Relaxed crystal structures

Cs2SnCl6 (Fm-3m), relaxed in r2SCAN:
{"group": "Fm-3m", "cell": {"a": 10.473}, "sites": [["Sn", "4a", 0, 0, 0], ["Cs", "8c", 0.25, 0.25, 0.25], ["Cl", "24e", 0.2344, 0, 0]]}

Cs2SnF6 (P-3m1), relaxed in r2SCAN:
{"group": "P-3m1", "cell": {"a": 6.328, "c": 4.998}, "sites": [["Sn", "1a", 0, 0, 0], ["Cs", "2d", "1/3", "2/3", 0.6982], ["F", "6i", 0.1504, 0.8496, 0.2191]]}

Cs2SnBr2Cl4 (I4/mmm), relaxed in r2SCAN:
{"group": "I4/mmm", "cell": {"a": 7.621, "c": 10.442}, "sites": [["Sn", "2a", 0, 0, 0], ["Cs", "4d", 0, 0.5, 0.25], ["Cl", "8h", 0.2287, 0.2287, 0], ["Br", "4e", 0, 0, 0.2497]]}

Cs2SnBr2F4 (I4/mmm), relaxed in r2SCAN:
{"group": "I4/mmm", "cell": {"a": 7.295, "c": 8.775}, "sites": [["Sn", "2a", 0, 0, 0], ["Cs", "4d", 0, 0.5, 0.25], ["F", "8h", 0.1927, 0.1927, 0], ["Br", "4e", 0, 0, 0.2937]]}

Cs2SnBrCl5 (I4mm), relaxed in r2SCAN:
{"group": "I4mm", "cell": {"a": 7.523, "c": 10.462}, "sites": [["Sn", "2a", 0, 0, 0], ["Cs", "4b", 0, 0.5, 0.2504], ["Cl", "8c", 0.2312, 0.2312, 0], ["Cl", "2a", 0, 0, 0.7658], ["Br", "2a", 0, 0, 0.2496]]}

CsRbSnBrCl5 (Imm2), relaxed in r2SCAN:
{"group": "Imm2", "cell": {"a": 7.377, "b": 7.442, "c": 10.376}, "sites": [["Sn", "2a", 0, 0, 0], ["Cs", "2b", 0, 0.5, 0.2492], ["Rb", "2b", 0, 0.5, 0.7509], ["Cl", "8e", 0.2354, 0.2336, 0.0001], ["Cl", "2a", 0, 0, 0.764], ["Br", "2a", 0, 0, 0.2513]]}

Cs2SnBr3F3 (P213), relaxed in r2SCAN:
{"group": "P2_13", "cell": {"a": 10.401}, "sites": [["Sn", "4a", -0.006, -0.006, -0.006], ["Cs", "4a", 0.2827, 0.2827, 0.2827], ["Cs", "4a", 0.7694, 0.7694, 0.7694], ["Br", "12b", 0.2433, -0.0047, 0.9871], ["F", "12b", 0.8033, 0.9793, -0.0022]]}

Cs4Sn2Br3Cl9 (P4mm), relaxed in r2SCAN:
{"group": "P4mm", "cell": {"a": 7.569, "c": 10.451}, "sites": [["Sn", "1a", 0, 0, 0], ["Sn", "1b", 0.5, 0.5, 0.503], ["Cs", "2c", 0.5, 0, 0.2515], ["Cs", "2c", 0.5, 0, 0.7518], ["Br", "1a", 0, 0, 0.2501], ["Cl", "1a", 0, 0, 0.7658], ["Br", "1b", 0.5, 0.5, 0.7525], ["Br", "1b", 0.5, 0.5, 0.2533], ["Cl", "4d", 0.2298, 0.2298, 0], ["Cl", "4d", 0.2698, 0.2698, 0.503]]}

Cs7RbSn4Br6Cl18 (Cmm2), relaxed in r2SCAN:
{"group": "Cmm2", "cell": {"a": 15.105, "b": 15.075, "c": 10.432}, "sites": [["Rb", "2a", 0, 0, 0.7529], ["Cs", "2b", 0, 0.5, 0.7522], ["Cs", "4c", 0.25, 0.25, 0.7518], ["Cs", "2a", 0, 0, 0.2511], ["Cs", "2b", 0, 0.5, 0.2514], ["Cs", "4c", 0.25, 0.25, 0.2516], ["Sn", "4d", 0.2486, 0, -0.0015], ["Sn", "4e", 0, 0.2481, 0.5048], ["Br", "4d", 0.2494, 0, 0.2493], ["Cl", "4d", 0.248, 0, 0.7639], ["Br", "4e", 0, 0.2469, 0.7543], ["Br", "4e", 0, 0.2491, 0.2545], ["Cl", "8f", 0.1331, 0.1149, -0.0018], ["Cl", "8f", 0.3639, 0.1153, -0.0013], ["Cl", "8f", 0.115, 0.1322, 0.5049], ["Cl", "8f", 0.1152, 0.364, 0.5046]]}

Cs15RbSn8Br12Cl36 (Pmm2), relaxed in r2SCAN:
{"group": "Pmm2", "cell": {"a": 15.124, "b": 15.109, "c": 10.435}, "sites": [["Rb", "1a", 0, 0, 0.7524], ["Cs", "1b", 0, 0.5, 0.7525], ["Cs", "1c", 0.5, 0, 0.7514], ["Cs", "1d", 0.5, 0.5, 0.752], ["Cs", "4i", 0.2498, 0.2497, 0.7518], ["Cs", "1a", 0, 0, 0.2516], ["Cs", "1b", 0, 0.5, 0.2537], ["Cs", "1c", 0.5, 0, 0.2497], ["Cs", "1d", 0.5, 0.5, 0.2515], ["Cs", "4i", 0.2496, 0.2495, 0.2518], ["Sn", "2e", 0.2482, 0, 0.998], ["Sn", "2f", 0.2497, 0.5, 0.0006], ["Sn", "2g", 0, 0.2478, 0.5054], ["Sn", "2h", 0.5, 0.2498, 0.5027], ["Br", "2e", 0.249, 0, 0.2486], ["Br", "2f", 0.2497, 0.5, 0.2511], ["Cl", "2e", 0.2477, 0, 0.7636], ["Cl", "2f", 0.2496, 0.5, 0.7659], ["Br", "2g", 0, 0.2469, 0.7548], ["Br", "2g", 0, 0.2488, 0.2552], ["Br", "2h", 0.5, 0.2499, 0.7525], ["Br", "2h", 0.5, 0.2498, 0.2525], ["Cl", "4i", 0.1329, 0.1146, 0.9978], ["Cl", "4i", 0.3634, 0.115, 0.9982], ["Cl", "4i", 0.1346, 0.3849, 0.0007], ["Cl", "4i", 0.3647, 0.3849, 0.0005], ["Cl", "4i", 0.1148, 0.1323, 0.5056], ["Cl", "4i", 0.1151, 0.3635, 0.5052], ["Cl", "4i", 0.3848, 0.1344, 0.5025], ["Cl", "4i", 0.3848, 0.3651, 0.5026]]}

Cs4Sn2Br3Cl9 (Cmm2), relaxed in r2SCAN:
{"group": "Cmm2", "cell": {"a": 10.58, "b": 10.666, "c": 10.636}, "sites": [["Sn", "2a", 0, 0, 0], ["Sn", "2b", 0, 0.5, 0.5042], ["Cs", "4c", 0.25, 0.25, 0.2479], ["Cs", "4c", 0.25, 0.25, 0.7569], ["Br", "2a", 0, 0, 0.2452], ["Cl", "2a", 0, 0, 0.7702], ["Cl", "4d", 0.2326, 0, 0.0001], ["Cl", "4e", 0, 0.231, 0.0002], ["Br", "4d", 0.2535, 0, 0.5042], ["Cl", "4e", 0, 0.2694, 0.5039], ["Cl", "2b", 0, 0.5, 0.7361], ["Cl", "2b", 0, 0.5, 0.2719]]}

Cs4Sn2Br3Cl9 (Amm2), relaxed in r2SCAN:
{"group": "Amm2", "cell": {"a": 10.696, "b": 10.553, "c": 10.618}, "sites": [["Sn", "2a", 0, 0, 0.0009], ["Sn", "2b", 0.5, 0, 0.5], ["Cs", "8f", 0.2477, 0.2533, 0.2506], ["Br", "2a", 0, 0, 0.2472], ["Cl", "2a", 0, 0, 0.7694], ["Cl", "4c", 0.2298, 0, 0.0003], ["Cl", "4d", 0, 0.2329, 0.0004], ["Br", "4e", 0.5, 0.2474, 0.5005], ["Cl", "4c", 0.2694, 0, 0.5005], ["Cl", "2b", 0.5, 0, 0.7319], ["Cl", "2b", 0.5, 0, 0.2688]]}

Cs4Sn2Br3Cl9 (Cm), relaxed in r2SCAN:
{"group": "Cm", "cell": {"a": 12.809, "b": 7.413, "c": 12.509, "beta": 89.6}, "sites": [["Sn", "2a", 0, 0, 0], ["Sn", "2a", 0.0017, 0, 0.5029], ["Cs", "2a", 0.3392, 0, 0.3743], ["Cs", "2a", 0.3386, 0, 0.873], ["Cs", "2a", 0.6657, 0, 0.1254], ["Cs", "2a", 0.6661, 0, 0.6346], ["Br", "2a", 0.1667, 0, 0.1194], ["Cl", "2a", 0.843, 0, 0.8888], ["Cl", "4b", 0.9201, 0.2379, 0.1105], ["Cl", "4b", 0.0809, 0.2375, 0.8894], ["Br", "2a", 0.1693, 0, 0.6206], ["Br", "2a", 0.8343, 0, 0.3849], ["Cl", "4b", 0.9221, 0.2373, 0.6147], ["Cl", "4b", 0.0813, 0.238, 0.392]]}
